Relaxed structures from a DFT study of these cases:
- MoO2Cl2 adsorbed on a full inhibitor layer of CF3COOH (bound by CF3COOH + NH2* → C2O2F3* + NH3; 3.4 per nm²) on amorphous Si3N4 with 4.3 NH2 and 4.3 NH per nm²
- the reaction N-H* + MoO2Cl2 → N-MoO2Cl* + HCl at a full inhibitor layer of CF3COOH (bound by CF3COOH + NH2* → C2O2F3* + NH3; 3.4 per nm²) on amorphous Si3N4 with 4.3 NH2 and 4.3 NH per nm²
- the reaction [C2F3O2]* + MoO2Cl2 → Cl* + [C2F3O2]MoO2Cl at a full inhibitor layer of CF3COOH (bound by CF3COOH + NH2* → C2O2F3* + NH3; 3.4 per nm²) on amorphous Si3N4 with 4.3 NH2 and 4.3 NH per nm²
- MoO2Cl2 adsorbed on a full inhibitor layer of CF3COOH (bound by CF3COOH + NH2* → C2O2F3* + NH3; 3.4 per nm²), less one molecule per cell, on amorphous Si3N4 with 4.3 NH2 and 4.3 NH per nm²
- the reaction N-H* + MoO2Cl2 → N-MoO2Cl* + HCl at a full inhibitor layer of CF3COOH (bound by CF3COOH + NH2* → C2O2F3* + NH3; 3.4 per nm²), less one molecule per cell, on amorphous Si3N4 with 4.3 NH2 and 4.3 NH per nm²
- the reaction [C2F3O2]* + MoO2Cl2 → Cl* + [C2F3O2]MoO2Cl at a full inhibitor layer of CF3COOH (bound by CF3COOH + NH2* → C2O2F3* + NH3; 3.4 per nm²), less one molecule per cell, on amorphous Si3N4 with 4.3 NH2 and 4.3 NH per nm²

They can include metastable forms and reference structures, such as a clean host or a free molecule. Learned potentials proposed many of the starting structures, and made any amorphous part.

A slab (C8Cl2F12H20MoN42O10Si31), relaxed in r2SCAN+rVV10 with the first 39 atoms held:
126
Lattice="10.7284 0 0 0.5929 10.8538 0 0 0 25" pbc="T T F"
H 2.188 4.547 6
H 5.754 2.33 6.18
H 10.494 4.261 6.169
H 3.997 7.335 6.398
H 6.981 8.052 6.418
H 3.483 2.948 6.589
H 6.258 10.457 6.727
H 5.228 4.859 6.786
Si 1.007 4.577 6.898
H 1.956 8.568 7.009
H 10.335 1.802 7.179
N 3.734 6.919 7.282
Si 5.192 1.868 7.478
N 3.711 2.662 7.536
N 8.811 6.255 7.483
H 2.967 10.382 7.474
N 5.474 0.144 7.553
H 8.732 0.884 7.606
H 11.187 8.916 7.608
N 0.959 6.191 7.706
Si 7.428 7.49 7.714
N 8.138 0.096 7.828
Si 4.791 5.75 7.882
Si 2.231 7.385 7.867
N 10.335 8.554 8.019
N 1.193 3.546 8.275
Si 10.277 6.88 8.401
N 3.258 10.443 8.433
Si 10.619 2.415 8.501
N 6.178 6.616 8.522
Si 6.697 0.455 8.707
N 6.376 2.136 8.839
Si 2.889 3.427 8.774
Si 9.291 9.658 8.783
Si 8.696 4.95 8.914
N 7.897 8.588 8.904
N 9.094 3.269 8.985
N 3.942 4.813 9.137
N 2.371 7.853 9.543
Si 2.258 0.793 9.617
N 0.539 1.144 9.569
Si 3.483 9.263 9.636
Si 7.485 3.037 9.848
N 9.801 5.959 9.789
N 7.272 4.746 9.886
N 3.087 2.259 9.985
N 4.976 8.641 10.03
Si 6.634 8.92 10.036
Si 6.422 6.204 10.216
N 7.111 10.531 10.337
N 9.654 10.51 10.307
Si 3.949 5.081 10.829
N 3.399 10.555 10.816
Si 10.511 0.286 10.909
Si 1.978 7.056 11.091
N 7.034 7.594 11.093
N 5.009 6.292 11.237
N 2.315 5.332 11.266
N 7.736 2.487 11.485
Si 10.029 5.745 11.457
Si 8.433 10.296 11.499
Si 3.677 2.448 11.596
N 4.681 3.784 11.629
Si 4.704 7.943 11.647
N 0.397 7.043 11.733
N 0.938 9.709 11.671
N 10.534 4.117 11.832
N 3.022 7.988 12.146
N 4.74 1.247 12.16
N 10.466 1.385 12.273
Si 9.393 2.796 12.337
Si 1.455 4.221 12.296
N 8.974 8.827 12.335
Si 4.363 10.704 12.272
Si 10.633 8.542 12.395
Si 6.438 1.676 12.492
N 2.225 2.694 12.531
N 8.723 6.012 12.519
Si 7.937 7.488 12.515
H 4.906 4.096 12.572
N 5.245 9.279 12.622
Si 2.15 9.361 12.846
N 7.346 0.307 12.852
Si 1.272 1.402 13.177
H 8.582 5.318 13.258
N 2.907 10.845 13.316
H 5.576 9.186 13.574
H 8.194 10.829 13.774
O 6.237 2.561 13.935
N 8.967 3.338 13.88
O 1.445 4.896 13.884
O 7.021 7.652 13.904
N 0.887 8.658 13.9
O 3.683 5.186 14.023
H 1.123 7.743 14.278
H 8.148 3.054 14.389
H 9.704 3.602 14.519
C 2.574 5.24 14.484
O 0.748 1.819 14.712
O 5.433 0.753 15.047
C 5.776 1.898 15.015
C 6.944 6.898 15.007
O 9.799 10.627 14.978
O 7.309 5.771 15.136
O 9.645 7.918 15.442
F 5.192 8.368 15.646
C 1.561 2.111 15.728
O 2.753 2.182 15.694
Mo 10.474 9.343 15.848
C 2.357 5.775 15.922
F 5.214 3.954 16.085
F 1.12 6.274 16.076
C 6.269 7.719 16.133
F 3.233 6.743 16.157
C 5.844 2.796 16.271
F 7.146 3.055 16.518
Cl 1.97 9.587 16.489
F 7.113 8.643 16.599
F 10.785 3.611 16.728
F 2.538 4.811 16.819
C 0.708 2.45 16.973
F 5.892 6.937 17.128
F 10.511 1.52 17.21
F 5.331 2.18 17.319
F 1.459 2.598 18.048
Cl 9.752 9.655 17.97

A slab (C8Cl2F12H20MoN42O10Si31), relaxed in r2SCAN+rVV10 with the first 39 atoms held:
126
Lattice="10.7284 0 0 0.5929 10.8538 0 0 0 25" pbc="T T F"
H 2.188 4.547 6
H 5.754 2.33 6.18
H 10.494 4.261 6.169
H 3.997 7.335 6.398
H 6.981 8.052 6.418
H 3.483 2.948 6.589
H 6.258 10.457 6.727
H 5.228 4.859 6.786
Si 1.007 4.577 6.898
H 1.956 8.568 7.009
H 10.335 1.802 7.179
N 3.734 6.919 7.282
Si 5.192 1.868 7.478
N 3.711 2.662 7.536
N 8.811 6.255 7.483
H 2.967 10.382 7.474
N 5.474 0.144 7.553
H 8.732 0.884 7.606
H 11.187 8.916 7.608
N 0.959 6.191 7.706
Si 7.428 7.49 7.714
N 8.138 0.096 7.828
Si 4.791 5.75 7.882
Si 2.231 7.385 7.867
N 10.335 8.554 8.019
N 1.193 3.546 8.275
Si 10.277 6.88 8.401
N 3.258 10.443 8.433
Si 10.619 2.415 8.501
N 6.178 6.616 8.522
Si 6.697 0.455 8.707
N 6.376 2.136 8.839
Si 2.889 3.427 8.774
Si 9.291 9.658 8.783
Si 8.696 4.95 8.914
N 7.897 8.588 8.904
N 9.094 3.269 8.985
N 3.942 4.813 9.137
N 2.371 7.853 9.543
Si 2.251 0.79 9.618
N 0.531 1.138 9.569
Si 3.482 9.262 9.637
Si 7.487 3.036 9.844
N 9.809 5.956 9.786
N 7.273 4.746 9.886
N 3.079 2.255 9.98
N 4.974 8.642 10.038
Si 6.633 8.92 10.034
Si 6.42 6.203 10.216
N 7.108 10.529 10.334
N 9.647 10.501 10.321
Si 3.947 5.086 10.827
N 3.39 10.551 10.819
Si 10.507 0.284 10.915
Si 1.975 7.069 11.096
N 7.033 7.595 11.092
N 5.008 6.294 11.239
N 2.312 5.343 11.264
N 7.747 2.476 11.475
Si 10.037 5.75 11.452
Si 8.421 10.305 11.513
Si 3.675 2.451 11.585
N 4.684 3.783 11.611
N 0.391 7.058 11.743
Si 4.71 7.944 11.659
N 0.93 9.71 11.682
N 10.537 4.122 11.842
N 4.738 1.25 12.137
N 3.024 7.996 12.151
N 10.471 1.388 12.276
Si 9.399 2.795 12.334
Si 1.46 4.229 12.297
Si 4.364 10.71 12.272
Si 10.624 8.552 12.424
N 8.952 8.832 12.381
Si 6.43 1.694 12.479
N 2.226 2.702 12.524
N 8.724 6.006 12.498
Si 7.926 7.475 12.515
H 4.901 4.091 12.558
N 5.247 9.283 12.637
N 7.347 0.338 12.865
Si 2.149 9.369 12.852
Si 1.278 1.413 13.178
H 8.57 5.294 13.216
N 2.316 0.002 13.316
H 5.652 9.261 13.567
H 7.925 10.707 13.754
O 6.231 2.605 13.903
N 8.966 3.35 13.882
O 1.47 4.937 13.872
O 7.007 7.363 13.906
N 0.892 8.687 13.918
O 3.722 5.088 13.994
H 1.109 7.787 14.335
H 8.26 2.9 14.441
C 2.62 5.264 14.44
H 9.726 3.648 14.479
O 0.769 1.857 14.714
O 9.838 10.707 14.929
O 5.241 0.867 14.975
C 5.708 1.966 14.968
C 7.069 8.012 15.069
O 7.037 9.202 15.198
O 9.682 8.007 15.514
O 2.759 2.427 15.63
C 1.575 2.275 15.688
F 3.226 7.094 15.748
C 2.468 5.994 15.793
Mo 10.484 9.467 15.869
F 7.721 5.916 16.009
F 1.204 6.373 16.032
F 5.396 4.038 16.098
C 5.884 2.81 16.246
C 7.034 7.033 16.265
F 7.212 2.915 16.491
F 5.754 6.697 16.486
Cl 1.954 9.773 16.53
F 10.852 3.848 16.631
F 2.878 5.227 16.796
C 0.734 2.672 16.922
F 10.509 1.784 17.197
F 5.313 2.228 17.283
F 7.514 7.601 17.358
Cl 9.694 9.888 17.946
F 1.495 2.844 17.986

A slab (C8Cl2F12H20MoN42O10Si31), relaxed in r2SCAN+rVV10 with the first 39 atoms held:
126
Lattice="10.7284 0 0 0.5929 10.8538 0 0 0 25" pbc="T T F"
H 2.188 4.547 6
H 5.754 2.33 6.18
H 10.494 4.261 6.169
H 3.997 7.335 6.398
H 6.981 8.052 6.418
H 3.483 2.948 6.589
H 6.258 10.457 6.727
H 5.228 4.859 6.786
Si 1.007 4.577 6.898
H 1.956 8.568 7.009
H 10.335 1.802 7.179
N 3.734 6.919 7.282
Si 5.192 1.868 7.478
N 3.711 2.662 7.536
N 8.811 6.255 7.483
H 2.967 10.382 7.474
N 5.474 0.144 7.553
H 8.732 0.884 7.606
H 11.187 8.916 7.608
N 0.959 6.191 7.706
Si 7.428 7.49 7.714
N 8.138 0.096 7.828
Si 4.791 5.75 7.882
Si 2.231 7.385 7.867
N 10.335 8.554 8.019
N 1.193 3.546 8.275
Si 10.277 6.88 8.401
N 3.258 10.443 8.433
Si 10.619 2.415 8.501
N 6.178 6.616 8.522
Si 6.697 0.455 8.707
N 6.376 2.136 8.839
Si 2.889 3.427 8.774
Si 9.291 9.658 8.783
Si 8.696 4.95 8.914
N 7.897 8.588 8.904
N 9.094 3.269 8.985
N 3.942 4.813 9.137
N 2.371 7.853 9.543
Si 2.258 0.793 9.617
N 0.539 1.143 9.567
Si 3.483 9.262 9.636
Si 7.484 3.037 9.848
N 9.802 5.957 9.789
N 7.272 4.746 9.885
N 3.085 2.26 9.987
N 4.976 8.64 10.031
Si 6.634 8.919 10.036
Si 6.423 6.204 10.216
N 7.111 10.53 10.337
N 9.655 10.511 10.307
Si 3.95 5.081 10.83
N 3.399 10.554 10.815
Si 10.511 0.288 10.908
Si 1.979 7.055 11.09
N 7.036 7.593 11.091
N 5.01 6.291 11.237
N 2.315 5.331 11.266
N 7.735 2.487 11.485
Si 10.03 5.744 11.456
Si 8.433 10.297 11.499
Si 3.677 2.448 11.598
N 4.681 3.784 11.631
Si 4.704 7.942 11.647
N 0.398 7.043 11.732
N 0.937 9.71 11.671
N 10.537 4.118 11.837
N 3.022 7.987 12.146
N 4.74 1.246 12.158
N 10.469 1.387 12.271
Si 9.393 2.795 12.34
Si 1.458 4.224 12.302
N 8.973 8.827 12.335
Si 4.363 10.704 12.271
Si 10.632 8.541 12.391
Si 6.437 1.676 12.492
N 2.228 2.696 12.539
N 8.723 6.012 12.518
Si 7.936 7.487 12.514
H 4.907 4.098 12.574
N 5.245 9.279 12.62
Si 2.15 9.361 12.844
N 7.352 0.311 12.853
Si 1.273 1.402 13.18
H 8.59 5.322 13.262
N 2.907 10.844 13.314
H 5.571 9.185 13.575
H 8.181 10.82 13.775
O 6.231 2.558 13.937
N 8.961 3.33 13.883
O 1.458 4.903 13.888
O 7.018 7.65 13.9
N 0.888 8.649 13.897
O 3.694 5.209 14.024
H 1.127 7.729 14.257
H 8.121 3.075 14.371
H 9.693 3.566 14.539
C 2.587 5.245 14.491
O 0.74 1.815 14.712
O 5.434 0.739 15.035
C 5.775 1.885 15.013
C 6.937 6.896 15.003
O 9.798 10.599 14.997
O 7.289 5.765 15.13
O 9.651 7.884 15.425
F 5.178 8.351 15.646
C 1.546 2.076 15.743
O 2.74 2.125 15.723
Mo 10.487 9.304 15.839
C 2.366 5.742 15.942
F 5.189 3.92 16.108
F 1.144 6.28 16.092
C 6.274 7.728 16.126
F 3.273 6.661 16.238
C 5.843 2.771 16.277
F 7.141 3.054 16.514
Cl 1.991 9.566 16.47
F 7.111 8.674 16.561
F 10.74 3.557 16.738
F 2.49 4.735 16.804
C 0.68 2.406 16.983
F 5.924 6.959 17.142
F 10.495 1.46 17.211
F 5.353 2.135 17.324
Cl 9.798 9.579 17.98
F 1.422 2.56 18.064

A slab (C8F12H20N42O8Si31), relaxed in r2SCAN+rVV10 with the first 39 atoms held:
121
Lattice="10.7284 0 0 0.5929 10.8538 0 0 0 25" pbc="T T F"
H 2.188 4.547 6
H 5.754 2.33 6.18
H 10.494 4.261 6.169
H 3.997 7.335 6.398
H 6.981 8.052 6.418
H 3.483 2.948 6.589
H 6.258 10.457 6.727
H 5.228 4.859 6.786
Si 1.007 4.577 6.898
H 1.956 8.568 7.009
H 10.335 1.802 7.179
N 3.734 6.919 7.282
Si 5.192 1.868 7.478
N 3.711 2.662 7.536
N 8.811 6.255 7.483
H 2.967 10.382 7.474
N 5.474 0.144 7.553
H 8.732 0.884 7.606
H 11.187 8.916 7.608
N 0.959 6.191 7.706
Si 7.428 7.49 7.714
N 8.138 0.096 7.828
Si 4.791 5.75 7.882
Si 2.231 7.385 7.867
N 10.335 8.554 8.019
N 1.193 3.546 8.275
Si 10.277 6.88 8.401
N 3.258 10.443 8.433
Si 10.619 2.415 8.501
N 6.178 6.616 8.522
Si 6.697 0.455 8.707
N 6.376 2.136 8.839
Si 2.889 3.427 8.774
Si 9.291 9.658 8.783
Si 8.696 4.95 8.914
N 7.897 8.588 8.904
N 9.094 3.269 8.985
N 3.942 4.813 9.137
N 2.371 7.853 9.543
Si 2.263 0.798 9.614
N 0.543 1.146 9.567
Si 3.477 9.264 9.639
Si 7.488 3.034 9.843
N 9.801 5.958 9.788
N 7.272 4.742 9.89
N 3.09 2.266 9.99
N 4.975 8.645 10.03
Si 6.634 8.917 10.034
Si 6.417 6.199 10.213
N 7.107 10.528 10.338
N 9.649 10.529 10.306
Si 3.936 5.091 10.831
N 3.409 10.565 10.809
Si 10.524 0.269 10.902
Si 1.962 7.076 11.104
N 7.043 7.583 11.076
N 5.006 6.296 11.237
N 2.303 5.342 11.267
N 7.738 2.47 11.481
Si 10.034 5.752 11.455
Si 8.435 10.312 11.497
Si 3.674 2.452 11.605
Si 4.688 7.947 11.641
N 0.96 9.681 11.611
N 4.659 3.802 11.658
N 11.11 7.056 11.747
N 10.523 4.105 11.808
N 3.023 8 12.147
N 4.744 1.25 12.161
N 10.473 1.369 12.276
Si 9.398 2.782 12.327
Si 1.442 4.218 12.281
N 8.96 8.84 12.34
Si 4.367 10.701 12.26
Si 10.637 8.57 12.433
Si 6.438 1.682 12.491
N 2.219 2.696 12.537
N 8.735 6.019 12.528
Si 7.941 7.488 12.49
H 4.883 4.121 12.599
N 5.267 9.278 12.615
N 7.4 0.349 12.878
Si 2.125 9.365 12.861
Si 1.278 1.389 13.173
H 8.536 5.284 13.209
N 2.926 10.843 13.312
H 5.494 9.166 13.596
H 7.862 10.651 13.714
O 6.211 2.568 13.94
N 8.962 3.325 13.872
O 1.37 4.898 13.859
O 7.059 7.652 13.921
N 0.842 8.82 13.875
O 3.558 5.418 14.118
H 8.115 3.072 14.352
H 9.697 3.543 14.53
C 2.415 5.398 14.49
O 0.76 1.792 14.725
O 6.817 5.539 14.702
H 0.884 8.245 14.701
C 6.684 6.721 14.798
O 5.474 0.722 15.026
C 5.767 1.885 15.003
O 2.785 2.223 15.64
F 5.143 8.326 15.636
C 1.597 2.102 15.711
C 2.024 5.995 15.863
F 0.706 6.223 15.966
F 2.655 7.16 16.046
C 6.055 7.415 16.028
F 5.019 3.854 16.128
C 5.763 2.765 16.273
F 7.037 3.147 16.517
F 7.01 8.061 16.71
F 10.666 3.355 16.829
F 2.384 5.159 16.838
F 5.469 6.543 16.829
C 0.795 2.328 17.012
F 0.079 1.242 17.319
F 5.333 2.073 17.316
F 1.594 2.619 18.024

A slab (C8F12H20N42O8Si31), relaxed in r2SCAN+rVV10 with the first 39 atoms held:
121
Lattice="10.7284 0 0 0.5929 10.8538 0 0 0 25" pbc="T T F"
H 2.188 4.547 6
H 5.754 2.33 6.18
H 10.494 4.261 6.169
H 3.997 7.335 6.398
H 6.981 8.052 6.418
H 3.483 2.948 6.589
H 6.258 10.457 6.727
H 5.228 4.859 6.786
Si 1.007 4.577 6.898
H 1.956 8.568 7.009
H 10.335 1.802 7.179
N 3.734 6.919 7.282
Si 5.192 1.868 7.478
N 3.711 2.662 7.536
N 8.811 6.255 7.483
H 2.967 10.382 7.474
N 5.474 0.144 7.553
H 8.732 0.884 7.606
H 11.187 8.916 7.608
N 0.959 6.191 7.706
Si 7.428 7.49 7.714
N 8.138 0.096 7.828
Si 4.791 5.75 7.882
Si 2.231 7.385 7.867
N 10.335 8.554 8.019
N 1.193 3.546 8.275
Si 10.277 6.88 8.401
N 3.258 10.443 8.433
Si 10.619 2.415 8.501
N 6.178 6.616 8.522
Si 6.697 0.455 8.707
N 6.376 2.136 8.839
Si 2.889 3.427 8.774
Si 9.291 9.658 8.783
Si 8.696 4.95 8.914
N 7.897 8.588 8.904
N 9.094 3.269 8.985
N 3.942 4.813 9.137
N 2.371 7.853 9.543
Si 2.262 0.798 9.612
N 0.542 1.145 9.564
Si 3.477 9.263 9.638
Si 7.489 3.033 9.842
N 9.801 5.959 9.788
N 7.272 4.742 9.891
N 3.088 2.265 9.989
N 4.975 8.644 10.031
Si 6.634 8.917 10.033
Si 6.418 6.2 10.213
N 7.107 10.528 10.338
N 9.648 10.525 10.308
Si 3.937 5.093 10.831
N 3.41 10.565 10.808
Si 10.524 0.269 10.899
Si 1.961 7.077 11.107
N 7.045 7.584 11.075
N 5.009 6.296 11.24
N 2.305 5.345 11.273
N 7.743 2.467 11.478
Si 10.032 5.754 11.455
Si 8.434 10.311 11.499
Si 3.672 2.453 11.603
Si 4.689 7.948 11.642
N 0.96 9.682 11.609
N 4.659 3.801 11.653
N 11.108 7.057 11.749
N 10.525 4.112 11.816
N 3.024 8 12.149
N 4.746 1.253 12.157
N 10.476 1.369 12.27
Si 9.406 2.782 12.325
Si 1.444 4.224 12.29
Si 4.369 10.704 12.257
Si 10.638 8.572 12.435
N 8.956 8.839 12.35
Si 6.442 1.686 12.486
N 2.218 2.697 12.537
N 8.727 6.016 12.524
Si 7.936 7.486 12.494
H 4.873 4.116 12.598
N 5.269 9.281 12.612
N 7.401 0.352 12.88
Si 2.125 9.368 12.858
Si 1.278 1.39 13.174
H 8.539 5.295 13.223
N 2.93 10.845 13.31
H 5.481 9.161 13.595
H 7.855 10.65 13.713
O 6.23 2.572 13.937
N 8.992 3.325 13.874
O 1.379 4.873 13.881
O 7.012 7.617 13.904
N 0.845 8.82 13.873
O 3.591 5.249 14.175
H 8.24 2.968 14.437
H 9.734 3.682 14.459
C 2.459 5.196 14.573
O 0.76 1.74 14.736
H 0.921 8.202 14.665
C 6.832 6.767 14.916
O 5.428 0.741 15.008
C 5.774 1.89 14.996
O 7.257 5.657 15.024
F 4.793 7.85 15.476
C 1.564 2.065 15.743
O 2.703 2.43 15.671
C 2.089 5.576 16.027
C 5.972 7.454 16.003
F 5.245 3.916 16.133
F 1.741 6.885 16.061
C 5.848 2.744 16.279
F 7.155 2.966 16.546
F 1.038 4.874 16.472
F 6.601 8.547 16.455
F 3.104 5.402 16.85
F 10.335 2.476 17.039
F 5.735 6.642 17.015
C 0.815 1.897 17.085
F 0.642 0.59 17.327
F 5.318 2.099 17.305
F 1.507 2.429 18.082

A slab (C8Cl2F12H20MoN42O10Si31), relaxed in r2SCAN+rVV10 with the first 39 atoms held:
126
Lattice="10.7284 0 0 0.5929 10.8538 0 0 0 25" pbc="T T F"
H 2.188 4.547 6
H 5.754 2.33 6.18
H 10.494 4.261 6.169
H 3.997 7.335 6.398
H 6.981 8.052 6.418
H 3.483 2.948 6.589
H 6.258 10.457 6.727
H 5.228 4.859 6.786
Si 1.007 4.577 6.898
H 1.956 8.568 7.009
H 10.335 1.802 7.179
N 3.734 6.919 7.282
Si 5.192 1.868 7.478
N 3.711 2.662 7.536
N 8.811 6.255 7.483
H 2.967 10.382 7.474
N 5.474 0.144 7.553
H 8.732 0.884 7.606
H 11.187 8.916 7.608
N 0.959 6.191 7.706
Si 7.428 7.49 7.714
N 8.138 0.096 7.828
Si 4.791 5.75 7.882
Si 2.231 7.385 7.867
N 10.335 8.554 8.019
N 1.193 3.546 8.275
Si 10.277 6.88 8.401
N 3.258 10.443 8.433
Si 10.619 2.415 8.501
N 6.178 6.616 8.522
Si 6.697 0.455 8.707
N 6.376 2.136 8.839
Si 2.889 3.427 8.774
Si 9.291 9.658 8.783
Si 8.696 4.95 8.914
N 7.897 8.588 8.904
N 9.094 3.269 8.985
N 3.942 4.813 9.137
N 2.371 7.853 9.543
Si 2.262 0.797 9.616
N 0.543 1.146 9.563
Si 3.477 9.265 9.64
Si 7.484 3.032 9.848
N 9.809 5.953 9.79
N 7.28 4.747 9.905
N 3.087 2.263 9.987
N 4.973 8.644 10.036
Si 6.631 8.919 10.032
Si 6.41 6.2 10.208
N 7.113 10.527 10.34
N 9.654 10.517 10.304
Si 3.942 5.087 10.833
N 3.407 10.562 10.813
Si 10.525 0.272 10.898
Si 1.97 7.07 11.103
N 7.049 7.577 11.063
N 5.005 6.3 11.236
N 2.308 5.342 11.269
N 7.735 2.464 11.477
Si 10.057 5.748 11.454
Si 8.441 10.304 11.496
Si 3.682 2.452 11.599
N 4.682 3.79 11.628
N 0.963 9.68 11.606
Si 4.682 7.948 11.65
N 0.39 7.055 11.756
N 10.542 4.12 11.851
N 4.745 1.244 12.151
N 3.016 7.999 12.152
N 10.474 1.371 12.267
Si 9.4 2.777 12.329
Si 1.469 4.234 12.324
N 8.973 8.828 12.338
Si 4.36 10.706 12.272
Si 10.645 8.569 12.422
Si 6.441 1.66 12.498
N 2.233 2.699 12.542
Si 7.922 7.508 12.483
H 4.912 4.106 12.571
N 8.77 6.042 12.571
N 5.253 9.278 12.623
N 7.398 0.321 12.87
Si 2.127 9.368 12.86
H 8.34 5.214 12.999
Si 1.273 1.413 13.193
N 2.905 10.852 13.315
H 5.533 9.184 13.593
N 8.917 3.357 13.841
H 8.069 10.721 13.771
O 1.487 4.914 13.907
O 7.028 7.645 13.891
N 0.856 8.75 13.894
O 6.234 2.5 13.966
O 3.725 5.214 13.976
H 9.467 6.302 14.115
H 8.116 3.025 14.351
H 9.636 3.652 14.486
C 2.633 5.26 14.476
O 6.688 5.512 14.561
O 0.675 1.875 14.685
C 6.703 6.687 14.769
O 5.378 0.656 14.974
C 5.786 1.782 15.012
Cl 9.706 6.618 15.404
O 9.682 10.2 15.485
Mo 11.083 9.278 15.713
C 1.379 2.244 15.757
O 2.559 2.427 15.804
F 2.34 7.181 15.787
C 2.481 5.834 15.904
F 5.076 7.948 15.878
O 1.625 10.332 16.041
C 6.27 7.351 16.095
C 5.94 2.572 16.328
F 5.225 3.689 16.306
F 7.241 2.901 16.479
F 7.131 8.292 16.476
F 10.291 3.504 16.592
F 1.436 5.352 16.557
F 3.571 5.612 16.613
C 0.421 2.52 16.949
F 6.143 6.457 17.057
F 10.415 1.462 17.277
F 5.57 1.831 17.358
Cl 10.867 8.258 17.763
F 1.106 2.919 18.007

A slab (C8ClF12H19MoN42O10Si31), relaxed in r2SCAN+rVV10 with the first 39 atoms held:
124
Lattice="10.7284 0 0 0.5929 10.8538 0 0 0 25" pbc="T T F"
H 2.188 4.547 6
H 5.754 2.33 6.18
H 10.494 4.261 6.169
H 3.997 7.335 6.398
H 6.981 8.052 6.418
H 3.483 2.948 6.589
H 6.258 10.457 6.727
H 5.228 4.859 6.786
Si 1.007 4.577 6.898
H 1.956 8.568 7.009
H 10.335 1.802 7.179
N 3.734 6.919 7.282
Si 5.192 1.868 7.478
N 3.711 2.662 7.536
N 8.811 6.255 7.483
H 2.967 10.382 7.474
N 5.474 0.144 7.553
H 8.732 0.884 7.606
H 11.187 8.916 7.608
N 0.959 6.191 7.706
Si 7.428 7.49 7.714
N 8.138 0.096 7.828
Si 4.791 5.75 7.882
Si 2.231 7.385 7.867
N 10.335 8.554 8.019
N 1.193 3.546 8.275
Si 10.277 6.88 8.401
N 3.258 10.443 8.433
Si 10.619 2.415 8.501
N 6.178 6.616 8.522
Si 6.697 0.455 8.707
N 6.376 2.136 8.839
Si 2.889 3.427 8.774
Si 9.291 9.658 8.783
Si 8.696 4.95 8.914
N 7.897 8.588 8.904
N 9.094 3.269 8.985
N 3.942 4.813 9.137
N 2.371 7.853 9.543
Si 2.264 0.796 9.617
N 0.544 1.15 9.563
Si 3.48 9.263 9.638
Si 7.484 3.034 9.849
N 9.805 5.954 9.789
N 7.272 4.744 9.888
N 3.085 2.265 9.992
N 4.973 8.638 10.032
Si 6.631 8.918 10.034
Si 6.418 6.2 10.213
N 7.105 10.53 10.337
N 9.647 10.528 10.302
Si 3.946 5.079 10.832
N 3.412 10.561 10.815
Si 10.518 0.285 10.889
Si 1.979 7.055 11.091
N 7.034 7.587 11.082
N 5.007 6.29 11.238
N 2.312 5.33 11.268
N 7.734 2.475 11.484
Si 10.039 5.742 11.457
Si 8.429 10.31 11.493
Si 3.675 2.446 11.606
N 4.675 3.785 11.64
Si 4.696 7.94 11.648
N 0.97 9.685 11.569
N 0.397 7.051 11.727
N 10.541 4.112 11.843
N 3.019 7.987 12.146
N 4.741 1.245 12.162
N 10.468 1.366 12.274
Si 9.396 2.785 12.335
Si 1.462 4.226 12.316
Si 10.633 8.568 12.338
N 8.969 8.83 12.311
Si 4.365 10.701 12.275
Si 6.44 1.668 12.501
N 8.736 6.017 12.519
Si 7.94 7.484 12.493
N 2.223 2.689 12.553
H 4.897 4.104 12.583
N 5.25 9.274 12.622
Si 2.131 9.36 12.82
N 7.373 0.314 12.867
Si 1.266 1.395 13.192
H 8.549 5.296 13.222
N 2.899 10.832 13.318
H 5.582 9.186 13.573
N 0.822 8.76 13.844
H 8.136 10.767 13.783
N 8.953 3.336 13.868
O 1.466 4.91 13.893
O 7.058 7.659 13.909
O 6.24 2.521 13.964
O 3.705 5.211 14.03
H 8.138 3.039 14.376
H 9.679 3.622 14.509
C 2.597 5.246 14.498
O 0.699 1.769 14.729
O 7.035 5.612 14.884
C 6.809 6.783 14.89
O 5.341 0.704 14.987
C 5.764 1.824 15.013
O 9.534 10.289 15.318
Mo 10.74 9.108 15.536
F 4.867 7.873 15.621
C 1.409 2.229 15.76
O 2.576 2.494 15.763
C 2.371 5.778 15.931
F 2.183 7.115 15.862
C 6.101 7.521 16.047
F 5.268 3.794 16.241
C 5.907 2.634 16.318
Cl 9.688 7.236 16.293
F 6.744 8.641 16.381
F 7.218 2.88 16.52
F 1.3 5.239 16.505
O 1.191 9.709 16.57
F 10.241 3.328 16.666
F 3.426 5.557 16.692
C 0.481 2.443 16.987
F 5.987 6.746 17.109
F 5.444 1.942 17.346
F 10.612 1.315 17.353
F 1.171 2.92 18.01
